Relaxed structures from a DFT study of the reaction Si-O + NH3 → Si-NH2 + H-O of one molecule with one Si-O bond in amorphous SiO2 of ordinary density, built by bond switching

They can include metastable forms, forms that only their symmetry keeps from distorting, and reference structures, such as a clean host or a free molecule. Many lattices were held, and may come from another functional. Learned potentials proposed many of the starting structures, and made any amorphous part.

A cell of the film with the gas or its products, at a minimum along the reaction's path (3 H, 1 N, 72 O and 36 Si atoms), relaxed in r2SCAN+rVV10:
112
Lattice="11.6134 0.1651 0.2211 0.1657 11.8812 -0.0289 0.2211 -0.0281 11.6669" pbc="T T T"
Si 11.505 7.397 0.293
Si 5.843 10.769 0.523
O 10.501 6.345 0.943
Si 1.166 9.758 1.022
O 7.299 11.099 1.14
Si 11.545 2.861 1.155
O 11.681 8.736 1.182
O 4.499 2.231 1.336
Si 9.533 5.118 1.312
O 11.042 1.346 1.378
O 2.547 9.152 1.539
O 6.732 3.992 1.596
O 1.346 2.934 1.692
O 4.925 10.215 1.72
O 10.476 3.888 1.793
O 0.691 10.873 2.083
O 9.71 11.238 2.152
Si 8.154 11.56 2.418
Si 10.899 0.174 2.474
O 8.558 5.624 2.51
Si 3.816 9.336 2.498
O 7.841 1.278 2.68
O 4.308 7.816 2.775
Si 4.274 2.052 2.908
Si 7.191 4.813 2.889
O 3.415 0.696 3.15
Si 1.777 3.465 3.166
O 1.484 5.043 3.271
O 3.363 3.29 3.408
O 6.038 5.812 3.442
O 6.628 8.353 3.608
O 7.666 10.755 3.749
O 5.607 1.966 3.812
Si 5.453 7.275 3.783
Si 7.216 2.108 3.928
O 11.518 7.256 3.868
O 3.444 10.112 3.899
O 10.912 0.79 3.966
O 7.571 3.682 4.005
O 9.152 8.585 3.956
O 0.966 2.61 4.29
Si 1.032 6.139 4.349
Si 7.723 9.251 4.34
Si 3.254 11.649 4.407
Si 10.172 7.614 4.704
Si 0.391 1.182 4.802
O 2.251 7.037 4.898
O 1.582 0.091 4.96
O 7.864 1.399 5.23
O 9.52 6.188 5.219
O 4.843 7.337 5.284
O 4.101 0.188 5.626
O 0.351 5.344 5.602
O 7.399 9.211 5.928
Si 3.412 7.198 6.016
O 10.658 8.394 6.045
Si 10.426 5.422 6.349
O 11.235 1.569 6.432
O 9.994 3.917 6.649
Si 7.699 1.018 6.781
O 3.451 5.832 6.889
O 3.121 8.495 6.977
Si 4.843 0.316 7.051
O 6.134 1.333 7.118
O 8.121 11.348 7.146
Si 7.086 10.092 7.247
O 5.583 10.71 7.315
Si 10.286 2.492 7.356
O 8.815 1.847 7.618
Si 10.839 7.882 7.562
O 10.323 6.336 7.698
O 0.781 7.766 7.727
O 4.148 3.555 8.079
O 3.829 0.898 8.163
Si 2.041 8.658 8.187
Si 3.9 5.141 8.267
O 9.968 8.869 8.475
O 7.223 9.205 8.572
O 1.56 10.167 8.569
O 10.983 2.71 8.798
O 5.268 5.832 8.822
Si 3.572 2.3 8.941
O 1.987 2.566 9.024
H 7.017 3.737 9.017
H 8.295 4.743 9.341
O 2.765 5.409 9.41
H 8.463 3.113 9.47
Si 0.559 2.124 9.6
N 7.819 3.887 9.634
O 2.631 8.05 9.554
O 0.608 0.529 9.766
Si 0.842 10.826 9.886
Si 7.228 8.825 10.136
Si 10.157 9.091 10.062
O 6.842 7.275 10.301
O 10.921 10.488 10.288
O 4.264 2.28 10.398
Si 5.613 6.24 10.371
Si 2.781 6.692 10.416
O 11.071 7.852 10.558
O 8.706 9.088 10.746
O 0.292 2.874 11.005
O 6.175 9.662 11.003
O 4.257 6.793 11.084
O 6.085 4.976 11.199
O 1.632 10.401 11.232
O 6.768 2.388 11.34
O 5.301 0.17 11.506
O 1.572 6.545 11.469
Si 5.284 1.78 11.559
Si 7.289 3.951 11.599
O 8.846 4.555 11.743

A cell of the film with the gas or its products, at a minimum along the reaction's path (3 H, 1 N, 72 O and 36 Si atoms), relaxed in r2SCAN+rVV10:
112
Lattice="11.6134 0.1651 0.2211 0.1657 11.8812 -0.0289 0.2211 -0.0281 11.6669" pbc="T T T"
Si 0.127 7.374 0.24
Si 5.789 10.755 0.556
Si 1.323 10.031 0.932
Si 11.429 2.916 1.001
O 0.307 8.789 0.981
O 7.252 11.281 1
Si 9.713 5.498 1.153
O 10.764 1.471 1.292
O 4.237 2.266 1.327
O 6.788 3.954 1.283
O 10.342 4.022 1.433
O 10.866 6.593 1.408
O 2.727 9.493 1.458
O 1.167 2.93 1.662
O 5.151 10.163 1.913
O 0.725 11.157 1.918
O 9.659 11.235 2.079
O 8.511 5.726 2.233
Si 8.098 11.57 2.342
Si 10.801 0.265 2.366
O 7.786 1.281 2.646
Si 7.2 4.845 2.583
Si 3.877 9.413 2.563
O 4.259 7.861 2.812
Si 4.113 2.086 2.913
Si 1.592 3.476 3.135
O 5.97 5.782 3.085
O 3.327 0.695 3.165
O 1.309 5.058 3.183
O 3.175 3.296 3.425
O 7.569 10.711 3.624
O 5.517 2.085 3.701
O 7.555 3.739 3.721
Si 5.442 7.189 3.7
O 6.675 8.216 3.65
Si 7.133 2.184 3.819
O 10.785 0.814 3.884
O 11.544 7.401 3.953
O 3.395 10.135 3.954
O 9.18 8.708 4.063
O 0.786 2.632 4.267
Si 0.991 6.152 4.317
Si 7.679 9.255 4.335
Si 3.127 11.671 4.427
Si 0.228 1.19 4.763
O 2.291 6.937 4.837
Si 10.197 7.72 4.796
O 1.438 0.112 4.926
O 7.721 1.565 5.184
O 9.515 6.277 5.213
O 4.869 7.065 5.218
O 3.955 0.228 5.646
O 0.321 5.335 5.558
O 7.309 9.282 5.914
Si 3.435 7.003 5.974
O 10.7 8.412 6.177
Si 10.397 5.429 6.306
O 11.029 1.539 6.375
O 9.912 3.926 6.507
Si 7.539 1.139 6.723
O 3.362 5.613 6.817
O 3.178 8.295 6.958
O 8.024 11.469 7.03
Si 4.728 0.326 7.051
O 5.971 1.384 7.059
Si 7.041 10.187 7.229
Si 10.116 2.526 7.282
O 5.509 10.737 7.31
O 8.617 1.979 7.587
O 10.356 6.258 7.702
Si 10.898 7.792 7.659
O 0.844 7.639 7.842
O 3.715 0.853 8.184
Si 2.136 8.542 8.196
O 4.167 3.489 8.286
Si 3.866 5.08 8.251
O 1.631 10.066 8.501
O 5.209 5.929 8.61
O 10.017 8.717 8.615
O 7.296 9.408 8.603
O 1.788 2.617 8.663
O 10.803 2.716 8.728
Si 3.336 2.245 8.916
Si 0.455 2.105 9.405
O 2.767 5.409 9.419
O 0.562 0.502 9.483
O 2.817 8.036 9.574
Si 0.896 10.822 9.757
H 8.598 2.76 9.868
Si 5.762 6.184 10.121
O 6.874 7.33 10.127
Si 7.276 8.884 10.13
Si 10.221 9.029 10.178
O 11.011 10.436 10.289
Si 2.938 6.669 10.443
O 3.562 2.017 10.506
O 6.427 4.811 10.589
N 8.585 3.16 10.806
O 11.162 7.854 10.763
O 8.738 9.102 10.81
O 0.342 2.782 10.865
H 9.22 4.753 10.872
O 6.108 2.256 11.031
O 4.457 6.578 11.04
O 6.187 9.656 11.036
O 1.761 10.597 11.108
O 9.429 5.626 11.303
H 9.104 2.532 11.418
Si 7.014 3.546 11.376
Si 4.731 1.608 11.545
O 1.784 6.655 11.568
O 5.064 11.893 11.625

A cell of the film after the reaction (3 H, 1 N, 72 O and 36 Si atoms), relaxed in r2SCAN+rVV10:
112
Lattice="11.6134 0.1651 0.2211 0.1657 11.8812 -0.0289 0.2211 -0.0281 11.6669" pbc="T T T"
Si 11.716 7.526 0.415
Si 5.791 10.72 0.522
O 0.265 8.788 0.91
Si 1.298 10.02 0.903
Si 11.356 2.911 0.972
O 7.265 11.2 0.978
Si 9.641 5.514 1.208
O 10.735 1.468 1.317
O 4.307 2.239 1.308
O 6.891 3.976 1.275
O 10.279 4.045 1.358
O 10.838 6.578 1.358
O 2.687 9.449 1.435
O 1.102 2.955 1.623
O 5.119 10.134 1.862
O 0.706 11.137 1.899
O 9.646 11.216 2.092
Si 8.08 11.54 2.327
Si 10.785 0.251 2.369
O 8.519 5.743 2.362
Si 3.855 9.382 2.525
O 7.727 1.244 2.629
Si 7.204 4.816 2.618
O 4.241 7.828 2.77
Si 4.119 2.072 2.887
O 3.335 0.679 3.14
Si 1.575 3.465 3.088
O 5.948 5.741 3.091
O 1.301 5.048 3.169
O 3.161 3.284 3.351
O 6.658 8.188 3.599
O 7.541 10.683 3.608
O 5.493 2.08 3.73
O 7.544 3.699 3.75
Si 5.421 7.164 3.668
Si 7.113 2.143 3.825
O 10.79 0.778 3.895
O 11.513 7.367 3.924
O 3.391 10.112 3.917
O 9.155 8.682 4.045
O 0.794 2.612 4.231
Si 0.969 6.133 4.303
Si 7.65 9.225 4.306
Si 3.143 11.65 4.401
Si 0.247 1.174 4.747
O 2.26 6.93 4.83
Si 10.173 7.696 4.774
O 1.461 0.101 4.912
O 7.72 1.493 5.168
O 9.488 6.262 5.214
O 4.848 7.08 5.188
O 0.297 5.316 5.543
O 3.984 0.184 5.618
Si 3.419 7.018 5.95
O 7.261 9.238 5.882
O 10.696 8.396 6.145
Si 10.374 5.41 6.298
O 11.069 1.542 6.365
O 9.882 3.91 6.498
Si 7.558 1.073 6.713
O 3.379 5.644 6.815
O 3.161 8.318 6.923
Si 4.734 0.298 7.035
O 8.016 11.396 7.033
O 5.994 1.336 7.058
Si 7.012 10.127 7.21
Si 10.128 2.509 7.265
O 5.493 10.702 7.322
O 8.658 1.895 7.56
Si 10.894 7.785 7.627
O 10.349 6.251 7.692
O 0.836 7.638 7.822
O 3.715 0.852 8.149
O 4.179 3.497 8.216
Si 3.892 5.087 8.233
Si 2.127 8.548 8.167
O 1.617 10.068 8.477
O 5.239 5.922 8.626
O 10.011 8.724 8.573
O 7.254 9.294 8.563
O 1.829 2.605 8.713
O 10.841 2.744 8.691
Si 3.389 2.252 8.897
Si 0.463 2.102 9.393
O 2.793 5.405 9.406
O 0.535 0.494 9.451
O 2.809 8.038 9.542
Si 0.889 10.823 9.736
H 8.625 2.261 10.118
Si 7.26 8.837 10.108
Si 10.216 9.021 10.137
Si 5.757 6.144 10.156
O 6.937 7.251 10.204
O 11.013 10.413 10.277
H 9.318 3.763 10.391
Si 2.937 6.677 10.418
O 3.731 2.065 10.466
N 8.639 3.087 10.703
O 6.362 4.77 10.667
O 11.105 7.8 10.72
O 0.315 2.768 10.848
O 8.73 9.064 10.772
O 4.45 6.616 11.031
O 6.171 9.609 11.002
O 6.293 2.19 11.098
O 1.755 10.603 11.087
H 8.628 6.377 11.15
Si 7.161 3.54 11.359
O 9.167 5.618 11.412
Si 4.863 1.61 11.526
O 1.762 6.654 11.524
O 5.111 11.882 11.577

A cell of the film after the gas was taken out (72 O and 36 Si atoms), relaxed in r2SCAN+rVV10:
108
Lattice="11.6134 0.1651 0.2211 0.1657 11.8812 -0.0289 0.2211 -0.0281 11.6669" pbc="T T T"
Si 6.946 3.979 0.145
Si 11.515 7.284 0.239
Si 5.831 10.755 0.542
O 10.488 6.19 0.799
Si 1.118 9.649 1.071
Si 11.572 2.828 1.15
O 11.671 8.593 1.179
O 7.254 11.085 1.226
O 4.491 2.177 1.308
Si 9.509 5.005 1.252
O 11.21 1.276 1.378
O 2.509 9.055 1.578
O 1.35 3.017 1.679
O 6.429 4.284 1.656
O 4.823 10.269 1.694
O 10.418 3.775 1.781
O 9.701 11.295 2.096
O 0.626 10.725 2.166
O 8.553 5.595 2.431
Si 8.163 11.605 2.439
Si 3.781 9.341 2.507
Si 11.093 12.018 2.451
O 7.833 1.329 2.669
O 4.352 7.851 2.8
Si 4.257 2.046 2.89
Si 7.164 4.926 2.953
O 3.38 0.709 3.151
Si 1.78 3.504 3.166
O 1.522 5.086 3.296
O 3.37 3.306 3.374
O 6.151 5.969 3.629
O 6.605 8.538 3.662
O 5.594 1.973 3.79
O 11.523 7.285 3.85
O 7.766 10.848 3.826
Si 7.198 2.132 3.931
O 7.546 3.709 3.949
Si 5.482 7.414 3.868
O 3.399 10.125 3.899
O 10.91 0.794 3.953
O 9.162 8.607 3.961
O 0.958 2.631 4.269
Si 1.048 6.196 4.351
Si 7.778 9.335 4.392
Si 3.224 11.663 4.411
Si 10.193 7.644 4.71
Si 0.368 1.211 4.801
O 2.244 7.142 4.878
O 1.561 0.121 4.973
O 7.857 1.468 5.24
O 9.538 6.216 5.211
O 4.834 7.472 5.345
O 4.09 0.189 5.614
O 0.371 5.406 5.607
Si 3.388 7.249 6.023
O 10.7 8.418 6.048
O 7.5 9.247 5.984
O 11.193 1.595 6.413
Si 10.444 5.457 6.353
O 10.032 3.95 6.637
Si 7.689 1.091 6.8
O 3.396 5.807 6.77
Si 4.845 0.316 7.032
O 6.108 1.358 7.092
O 3.121 8.492 7.05
O 8.133 11.423 7.168
Si 7.129 10.148 7.278
O 5.606 10.716 7.281
Si 10.274 2.53 7.371
O 8.791 1.928 7.63
Si 10.857 7.904 7.572
O 10.331 6.368 7.696
O 0.792 7.765 7.772
O 4.098 3.525 7.993
Si 3.854 5.114 8.145
O 3.83 0.866 8.16
Si 2.052 8.634 8.271
O 9.981 8.894 8.48
O 7.247 9.298 8.626
O 5.209 5.859 8.653
O 1.567 10.133 8.668
O 11.032 2.702 8.782
Si 3.594 2.282 8.916
O 2.016 2.513 9.082
O 2.722 5.372 9.295
Si 0.564 2.097 9.611
O 2.676 7.999 9.618
O 0.586 0.502 9.814
Si 0.817 10.802 9.961
Si 10.16 9.053 10.077
Si 5.653 6.143 10.189
O 6.796 7.262 10.212
Si 7.23 8.802 10.153
O 4.354 2.292 10.346
Si 2.806 6.578 10.387
O 10.897 10.456 10.352
O 11.102 7.812 10.524
O 6.304 4.812 10.779
O 8.715 8.99 10.776
O 0.286 2.865 11.006
O 4.303 6.53 11.034
O 6.195 9.598 11.08
O 1.585 10.365 11.316
O 5.372 0.152 11.444
O 6.807 2.409 11.441
O 1.587 6.43 11.436
Si 5.311 1.755 11.533
O 8.742 4.369 11.756

A cell of the film with the gas or its products, at a minimum along the reaction's path (3 H, 1 N, 72 O and 36 Si atoms), relaxed in r2SCAN+rVV10:
112
Lattice="11.4902 0.0023 0.0494 0.0017 11.7105 0.0344 0.0495 0.0341 11.5699" pbc="T T T"
O 4.929 4.199 0.222
O 2.54 5.817 0.2
Si 6.028 7.622 0.228
H 9.225 0.814 0.287
O 0.705 7.647 0.263
Si 1.292 2.072 0.371
Si 4.38 2.663 0.376
O 2.782 2.636 0.687
O 1.243 0.507 0.838
H 8.706 11.09 0.908
N 8.784 0.374 1.096
Si 8.148 4.247 1.131
O 5.082 6.695 1.146
O 7.088 8.413 1.128
O 0.207 3.002 1.165
Si 1.542 6.599 1.213
Si 7.01 1.427 1.365
O 5.378 1.986 1.457
O 7.99 2.717 1.527
O 9.633 4.738 1.546
Si 5.326 5.14 1.487
O 6.921 5.052 1.838
H 9.445 0.451 1.871
O 0.605 5.506 1.953
Si 11.082 4.247 2.083
O 9.287 9.223 2.064
O 2.407 7.458 2.304
Si 1.224 11.508 2.319
Si 7.794 8.745 2.517
O 2.141 10.166 2.481
O 11.171 11.027 2.617
O 4.337 4.691 2.66
O 0.178 8.445 2.84
O 6.946 0.75 2.851
Si 10.544 9.571 3.001
Si 1.756 8.701 3.113
O 1.667 0.958 3.301
O 7.085 9.938 3.317
O 7.807 7.481 3.514
O 10.856 3.781 3.627
Si 7.121 11.383 4.036
O 3.392 2.768 4.216
Si 4.165 4.182 4.167
O 8.335 3.763 4.547
O 10.072 9.612 4.531
Si 2.441 1.533 4.592
O 1.963 8.725 4.707
O 5.65 4.032 4.772
Si 9.905 3.613 4.934
O 3.255 5.309 4.876
O 8.502 11.608 4.886
O 5.868 11.466 5.032
O 9.774 6.911 5.074
Si 8.171 7.191 5.058
O 3.29 0.319 5.208
Si 7.086 4.331 5.426
Si 9.791 10.84 5.531
O 1.316 2.018 5.648
O 7.313 5.927 5.581
O 0.834 6.24 5.631
O 10.141 2.2 5.65
O 4.143 9.556 5.702
O 11.17 11.657 5.74
Si 4.502 11.139 5.786
O 7.788 8.427 6.035
O 10.318 4.64 6.116
Si 2.348 5.856 6.083
Si 10.774 6.182 6.117
Si 2.781 8.773 6.107
Si 11.411 1.445 6.28
O 3.029 7.245 6.598
O 7.105 3.613 6.873
O 9.503 10.206 6.979
O 2.288 4.687 7.193
Si 8.216 9.304 7.332
O 1.998 9.557 7.306
O 4.689 11.441 7.363
O 4.583 3.442 7.627
O 10.547 6.845 7.574
O 7.084 10.378 7.681
O 11.454 1.528 7.903
Si 6.123 3.385 8.131
Si 3.088 3.684 8.185
O 2.427 2.225 8.294
Si 5.626 10.535 8.318
O 5.077 9.014 8.485
O 8.587 8.364 8.58
O 6.523 1.966 8.81
Si 9.496 7.042 8.79
Si 1.2 1.381 8.913
O 8.517 5.777 8.888
Si 1.719 9.921 8.874
O 1.53 11.509 9.047
O 6.254 4.593 9.194
O 0.459 9.085 9.478
O 3.033 4.434 9.622
O 1.361 6.555 9.563
O 3.928 6.928 9.691
O 5.656 11.312 9.719
Si 4.249 8.511 9.777
O 2.932 9.435 9.836
Si 7.393 5.398 9.987
Si 5.938 1.138 10.083
Si 2.745 5.922 10.157
O 10.326 7.178 10.167
Si 0.369 7.654 10.255
O 0.896 2.027 10.374
O 4.577 1.909 10.525
O 6.827 6.746 10.684
O 8.071 4.455 11.098
O 5.137 8.759 11.099
O 6.953 1.064 11.32

A cell of the film with the gas or its products, at a minimum along the reaction's path (3 H, 1 N, 72 O and 36 Si atoms), relaxed in r2SCAN+rVV10:
112
Lattice="11.4902 0.0023 0.0494 0.0017 11.7105 0.0344 0.0495 0.0341 11.5699" pbc="T T T"
O 2.62 5.847 0.223
Si 1.458 2.011 0.342
O 5.079 4.232 0.337
O 0.719 7.608 0.293
Si 4.548 2.692 0.39
Si 6.092 7.633 0.361
O 2.943 2.638 0.477
H 7.65 11.3 0.555
N 6.789 0.035 0.817
O 1.558 0.46 0.823
H 6.011 11.106 0.759
O 7.112 8.632 1.1
O 0.412 2.873 1.246
Si 8.154 3.993 1.212
Si 1.546 6.543 1.225
O 7.915 2.385 1.318
O 5.391 6.664 1.439
O 9.67 4.357 1.594
O 5.248 2.021 1.716
Si 5.449 5.078 1.675
Si 6.74 1.368 1.846
O 0.581 5.42 1.885
O 9.335 9.54 1.944
Si 11.177 4.082 2.114
O 6.993 4.717 2.102
Si 1.426 11.485 2.309
O 2.352 7.366 2.38
Si 7.881 9.019 2.454
O 2.255 10.087 2.475
O 11.34 11.155 2.583
O 4.315 4.681 2.733
O 0.157 8.543 2.775
Si 10.6 9.755 2.912
Si 1.736 8.67 3.117
O 1.927 0.868 3.332
O 7.065 1.089 3.399
O 7.989 7.703 3.376
O 7.196 10.169 3.351
O 10.98 3.703 3.684
Si 4.198 4.141 4.242
O 3.498 2.701 4.317
Si 7.191 11.463 4.327
O 10.094 9.744 4.433
O 8.4 3.699 4.518
Si 2.541 1.476 4.683
O 5.716 3.982 4.741
O 1.915 8.707 4.717
Si 9.96 3.567 4.946
Si 8.25 7.276 4.904
O 3.277 5.233 4.983
O 9.836 6.964 5.04
O 7.344 5.99 5.229
O 5.869 11.38 5.218
O 8.528 11.588 5.235
Si 7.155 4.394 5.311
O 3.326 0.31 5.46
O 1.344 2.012 5.623
O 0.823 6.227 5.59
Si 9.887 10.787 5.632
O 10.184 2.176 5.705
O 4.112 9.495 5.772
O 11.243 11.627 5.863
O 7.809 8.42 5.96
Si 4.509 11.056 5.98
O 10.292 4.65 6.094
Si 2.304 5.825 6.115
Si 10.77 6.181 6.1
Si 2.725 8.736 6.12
Si 11.47 1.442 6.319
O 2.979 7.215 6.627
O 7.149 3.936 6.856
O 9.685 9.953 6.994
O 2.121 4.692 7.253
Si 8.285 9.21 7.295
O 1.94 9.529 7.304
O 4.547 3.787 7.495
O 10.531 6.785 7.58
O 7.217 10.36 7.606
O 4.714 11.253 7.569
O 0.075 1.58 7.88
Si 6.08 3.557 7.997
Si 3.08 3.762 8.171
O 6.239 1.992 8.347
O 2.575 2.238 8.322
Si 5.857 10.512 8.439
O 8.518 8.236 8.547
Si 9.502 6.981 8.816
O 5.417 8.985 8.77
Si 1.317 1.391 8.912
Si 1.791 9.928 8.876
O 8.562 5.704 9.037
O 1.643 11.522 9.026
O 6.279 4.537 9.274
O 3.066 4.452 9.639
O 1.405 6.578 9.589
O 0.556 9.126 9.568
O 3.983 6.919 9.668
O 3.071 9.454 9.747
O 6.105 11.421 9.735
Si 6.378 1.31 9.819
Si 4.344 8.483 9.86
Si 7.385 5.37 10.094
O 7.898 1.672 10.212
Si 2.791 5.943 10.172
O 10.364 7.227 10.156
Si 0.409 7.673 10.282
O 0.981 1.996 10.378
O 5.143 1.944 10.67
O 6.826 6.748 10.774
H 8.158 1.8 11.133
O 8.021 4.461 11.251
O 5.005 8.643 11.323

A cell of the film after the reaction (3 H, 1 N, 72 O and 36 Si atoms), relaxed in r2SCAN+rVV10:
112
Lattice="11.4902 0.0023 0.0494 0.0017 11.7105 0.0344 0.0495 0.0341 11.5699" pbc="T T T"
O 2.62 5.852 0.211
H 7.685 11.643 0.213
Si 1.455 2.012 0.336
O 5.073 4.217 0.31
O 0.73 7.626 0.294
Si 4.545 2.673 0.383
Si 6.09 7.611 0.384
O 2.941 2.626 0.511
O 1.528 0.459 0.817
H 6.258 10.986 0.79
N 6.994 11.66 0.95
O 7.106 8.606 1.119
O 0.397 2.89 1.21
Si 8.164 3.975 1.209
Si 1.554 6.553 1.22
O 7.971 2.397 1.441
O 5.33 6.658 1.435
O 9.675 4.421 1.533
Si 5.435 5.07 1.647
O 5.3 1.992 1.66
Si 6.799 1.34 1.84
O 0.591 5.43 1.878
O 7.002 4.771 2.031
O 9.346 9.518 1.959
Si 11.169 4.103 2.078
Si 1.423 11.48 2.304
O 2.366 7.368 2.375
Si 7.882 9.029 2.458
O 2.258 10.085 2.458
O 11.344 11.146 2.606
O 4.317 4.635 2.707
O 0.167 8.534 2.79
Si 10.604 9.743 2.926
Si 1.748 8.671 3.113
O 1.944 0.862 3.319
O 6.99 1.064 3.421
O 7.99 7.702 3.376
O 7.186 10.138 3.395
O 10.955 3.709 3.643
Si 4.196 4.122 4.224
O 3.533 2.667 4.326
Si 7.183 11.449 4.344
O 10.101 9.734 4.45
O 8.395 3.708 4.506
Si 2.557 1.452 4.678
O 5.715 4.007 4.73
O 1.942 8.715 4.71
Si 9.959 3.57 4.921
O 3.243 5.202 4.946
Si 8.243 7.294 4.905
O 9.827 6.983 5.058
O 7.343 6.004 5.235
O 8.534 11.59 5.236
Si 7.156 4.41 5.297
O 5.888 11.359 5.275
O 3.326 0.276 5.457
O 1.357 1.998 5.61
O 0.815 6.245 5.569
Si 9.887 10.783 5.64
O 10.199 2.183 5.682
O 4.134 9.472 5.799
O 11.241 11.625 5.875
O 7.793 8.437 5.961
Si 4.514 11.037 6
O 10.298 4.651 6.069
Si 2.29 5.814 6.084
Si 10.766 6.185 6.095
Si 2.74 8.717 6.118
Si 11.478 1.444 6.308
O 2.991 7.188 6.602
O 7.145 3.951 6.843
O 9.686 9.948 7.004
O 2.083 4.688 7.228
Si 8.284 9.206 7.3
O 1.949 9.499 7.306
O 4.523 3.852 7.467
O 10.539 6.759 7.589
O 7.234 10.365 7.638
O 4.707 11.244 7.591
O 0.087 1.591 7.87
Si 6.049 3.595 7.961
Si 3.057 3.779 8.149
O 6.184 2.025 8.305
O 2.591 2.243 8.293
Si 5.861 10.505 8.449
O 8.509 8.205 8.535
Si 9.512 6.971 8.824
O 5.43 8.976 8.769
Si 1.338 1.393 8.892
Si 1.806 9.927 8.871
O 1.672 11.525 8.996
O 8.59 5.681 9.077
O 6.279 4.545 9.254
O 3.036 4.459 9.62
O 1.41 6.608 9.583
O 0.561 9.152 9.575
O 3.994 6.908 9.657
O 3.082 9.446 9.747
O 6.106 11.435 9.739
Si 6.303 1.332 9.767
Si 4.353 8.472 9.855
Si 7.394 5.337 10.105
Si 2.787 5.951 10.162
O 10.371 7.248 10.158
O 7.805 1.595 10.298
Si 0.415 7.698 10.285
O 1.013 1.998 10.36
H 8.097 2.502 10.473
O 5.069 1.946 10.619
O 6.861 6.684 10.844
O 8.003 4.297 11.191
O 5.031 8.625 11.308

A cell of the film with the gas or its products, at a minimum along the reaction's path (3 H, 1 N, 72 O and 36 Si atoms), relaxed in r2SCAN+rVV10:
112
Lattice="11.4902 0.0023 0.0494 0.0017 11.7105 0.0344 0.0495 0.0341 11.5699" pbc="T T T"
O 4.937 4.183 0.213
O 2.563 5.892 0.209
Si 6.121 7.589 0.191
O 0.75 7.764 0.236
Si 1.254 2.083 0.332
Si 4.324 2.681 0.35
O 2.741 2.681 0.612
O 1.26 0.53 0.805
O 0.201 3.034 1.122
O 5.132 6.689 1.1
O 7.181 8.35 1.104
Si 8.099 4.122 1.159
Si 1.528 6.681 1.187
Si 6.793 1.463 1.387
O 5.239 1.983 1.527
O 9.577 4.656 1.497
Si 5.323 5.14 1.475
O 7.921 2.593 1.618
O 0.525 5.583 1.822
O 6.9 4.966 1.864
Si 11.071 4.285 2.005
O 9.246 9.383 2.155
O 2.33 7.505 2.34
Si 1.21 11.564 2.306
O 7.098 0.377 2.505
Si 7.828 8.703 2.521
O 2.121 10.219 2.487
O 4.321 4.709 2.643
O 11.16 11.164 2.639
O 0.107 8.583 2.905
Si 1.691 8.772 3.137
Si 10.493 9.754 3.107
O 1.728 1.03 3.248
O 7.942 7.373 3.443
O 6.944 9.713 3.412
O 10.918 3.894 3.571
Si 7.099 11.24 3.91
O 3.499 2.741 4.213
Si 4.211 4.181 4.154
O 8.392 3.7 4.5
Si 2.496 1.539 4.562
O 10.053 9.813 4.626
O 5.716 4.035 4.715
O 1.981 8.777 4.721
O 5.767 11.583 4.754
O 8.377 11.555 4.84
Si 9.98 3.648 4.859
O 3.308 5.287 4.891
Si 8.227 7.153 5.013
O 9.838 6.982 5.139
O 3.25 0.288 5.225
Si 7.153 4.282 5.382
O 10.285 2.229 5.513
O 1.404 2.058 5.63
O 7.425 5.858 5.566
O 0.886 6.236 5.632
O 4.216 9.568 5.661
Si 4.542 11.159 5.686
Si 9.687 10.991 5.752
O 7.698 8.36 5.95
O 11.203 11.656 5.855
O 10.333 4.655 6.071
Si 2.403 5.876 6.081
Si 10.83 6.187 6.132
Si 2.845 8.805 6.087
Si 11.504 1.468 6.238
O 3.089 7.269 6.564
H 8.639 1.519 6.711
O 7.144 3.511 6.817
O 9.568 9.913 7.002
N 8.91 0.614 7.093
O 2.351 4.728 7.214
O 4.885 11.49 7.239
Si 8.225 9.103 7.285
O 2.124 9.593 7.319
H 8.064 0.15 7.423
O 4.633 3.434 7.635
O 10.632 6.748 7.632
O 7.151 10.244 7.686
H 9.495 0.785 7.913
O 11.508 1.646 7.867
Si 6.177 3.379 8.11
Si 3.143 3.721 8.2
O 2.49 2.261 8.32
Si 5.68 10.524 8.258
O 5.034 9.052 8.433
O 8.465 8.074 8.492
Si 9.551 6.923 8.82
Si 1.232 1.431 8.889
O 6.611 2.002 8.872
Si 1.788 9.97 8.868
O 1.564 11.56 9.004
O 6.322 4.638 9.1
O 8.729 5.564 9.051
O 0.516 9.134 9.429
O 3.083 4.476 9.638
O 1.367 6.584 9.572
O 5.751 11.326 9.65
O 3.933 6.972 9.676
Si 4.279 8.547 9.77
O 2.982 9.504 9.88
Si 7.463 5.296 10.017
Si 6.018 1.123 10.111
Si 2.758 5.967 10.162
O 10.348 7.277 10.174
Si 0.399 7.728 10.236
O 0.873 2.058 10.337
O 4.643 1.87 10.557
O 6.935 6.663 10.697
O 5.267 8.74 11.027
O 7.934 4.233 11.13
O 6.989 1.006 11.405
